Relaxed point defects in Sc2AgIn (Fm-3m)

Each is one defect in a periodic cell, named by the atoms that it adds and removes. Nearby atoms may have rearranged, and its site needn't be the most stable one. Unless it was free, the lattice is the bulk crystal's, which may come from another functional.

One Sc vacancy (Ag12In12Sc23), relaxed in r2SCAN:
47
Lattice="0 6.983 -6.983 0 -6.983 -6.983 -10.4745 0 10.4745" pbc="T T T"
Sc -1.741 1.726 -8.807
Sc -1.658 -1.725 -8.736
Ag -3.491 -3.355 -6.983
In -3.491 -0.074 -6.983
In -0.041 3.448 -6.956
Ag -0.081 0.063 -6.948
Sc -1.678 -1.823 -5.253
Sc -1.832 1.745 -5.261
Sc -1.815 -5.239 -5.221
Sc -5.325 -1.725 -5.23
Sc -5.242 1.726 -5.159
Sc -1.672 5.32 -5.219
Ag -6.867 -3.567 -3.461
In -3.54 -3.42 -3.484
Ag -3.392 -0.123 -3.506
In -0.059 0.046 -3.518
Ag -0.116 3.416 -3.522
In -3.443 3.563 -3.499
Ag -3.591 6.86 -3.477
Ag -10.273 0.189 -3.315
In -7.158 0.158 -3.349
Ag -7.168 3.321 -3.336
Sc -5.311 -1.663 -1.764
Sc -5.168 1.744 -1.762
Sc -5.151 -5.238 -1.722
Sc -8.729 -1.822 -1.746
Sc -1.65 -1.769 -1.747
Sc -1.743 1.751 -1.657
Sc -5.305 5.16 -1.73
Ag -7.184 0.189 -0.176
Ag -10.289 3.321 -0.155
In -10.3 0.158 -0.143
In -7.135 3.34 -0.135
Ag -6.902 -6.92 -0.035
In -6.942 -3.535 -0.027
Ag -3.491 -3.364 0
In -3.491 -0.093 0
Sc -8.736 -5.233 1.675
Sc -5.333 -1.769 1.747
Sc -8.745 -1.74 1.743
Sc -5.24 1.751 1.657
Sc -8.712 5.243 1.749
Sc -8.722 1.75 1.817
In -6.924 0.046 3.518
In -10.323 -3.643 3.626
Sc -8.729 -1.68 5.237
Sc -8.729 1.743 5.237

One Ag vacancy (Ag11In12Sc24), relaxed in r2SCAN:
47
Lattice="0 6.983 -6.983 0 -6.983 -6.983 -10.4745 0 10.4745" pbc="T T T"
In 0.001 0 -10.487
Sc -1.749 -1.744 -8.727
Sc -1.749 1.744 -8.727
Ag -3.477 -3.5 -6.983
In 0 -3.503 -6.983
Ag -6.987 0 -6.973
In -3.502 0 -6.982
Ag 0 0 -6.983
Ag -3.477 3.5 -6.983
In 0 3.503 -6.983
Sc -1.723 -5.259 -5.261
Sc -1.723 5.259 -5.261
Sc -5.238 -1.754 -5.239
Sc -1.749 -1.744 -5.239
Sc -1.749 1.744 -5.239
Sc -5.238 1.754 -5.239
In -3.472 -3.491 -3.492
Ag 0 -3.491 -3.491
In -6.994 0 -3.491
Ag -3.469 0 -3.482
In -0.001 0 -3.479
In -3.472 3.491 -3.492
Ag 0 3.491 -3.491
Sc -8.751 -1.724 -1.768
Sc -8.751 1.724 -1.768
Sc -5.237 -5.229 -1.746
Sc -5.237 -1.755 -1.746
Sc -1.723 -1.724 -1.723
Sc -1.723 1.724 -1.723
Sc -5.237 1.755 -1.746
Sc -5.237 5.229 -1.746
In -7.002 -3.491 0
Ag -7.005 0 -0.01
In -3.481 0 0
In -7.002 3.491 0
Sc -5.236 -1.754 1.748
Sc -8.726 -1.744 1.747
Sc -8.726 1.744 1.747
Sc -5.236 1.754 1.748
Sc -8.751 -5.259 1.769
Sc -8.751 5.259 1.769
Ag -6.997 -3.5 3.492
In -6.972 0 3.491
Ag -3.487 0 3.481
Ag -6.997 3.5 3.492
Sc -8.725 -1.744 5.236
Sc -8.725 1.744 5.236

One In vacancy (Ag12In11Sc24), relaxed in r2SCAN:
47
Lattice="0 6.983 -6.983 0 -6.983 -6.983 -10.4745 0 10.4745" pbc="T T T"
Sc -1.754 -1.731 -8.744
Sc -1.737 1.731 -8.714
Ag -3.432 -3.491 -6.976
In -0.032 -3.491 -6.969
In -3.519 -0.01 -6.989
Ag -3.483 3.491 -6.985
Sc -5.307 -1.828 -5.302
Sc -1.746 -5.278 -5.237
Sc -1.746 -1.705 -5.237
Sc -5.242 1.747 -5.244
Sc -1.746 1.748 -5.237
Sc -1.746 5.235 -5.237
Ag -7.002 -3.491 -3.468
In -3.459 -3.491 -3.506
Ag -0.059 -3.491 -3.498
Ag -10.408 -0.009 -3.499
In -6.983 0 -3.491
Ag -3.558 0.009 -3.484
In -3.519 3.491 -3.475
Ag -0.009 3.491 -3.49
Sc -5.235 -5.222 -1.755
Sc -5.235 -1.761 -1.755
Sc -1.754 1.731 -1.761
Sc -8.724 -1.747 -1.739
Sc -1.737 -1.731 -1.731
Sc -8.659 1.828 -1.681
Sc -5.329 1.824 -1.658
Sc -5.329 5.159 -1.658
Ag -6.983 -6.958 0
In -6.983 -3.491 0
In -10.447 0.01 0.006
Ag -6.983 -0.025 0
In -3.519 0.01 -0.006
Sc -5.242 -1.747 1.739
Sc -8.637 1.824 1.658
Sc -5.307 1.828 1.681
Sc -8.637 5.159 1.658
Sc -8.731 -5.222 1.755
Sc -8.731 -1.761 1.755
Ag -6.964 -3.491 3.468
Ag -10.408 0.009 3.484
In -6.983 0 3.491
Ag -3.558 -0.009 3.499
In -10.447 3.491 3.475
Sc -8.724 1.747 5.244
Sc -8.659 -1.828 5.302
In -10.447 -0.01 6.989
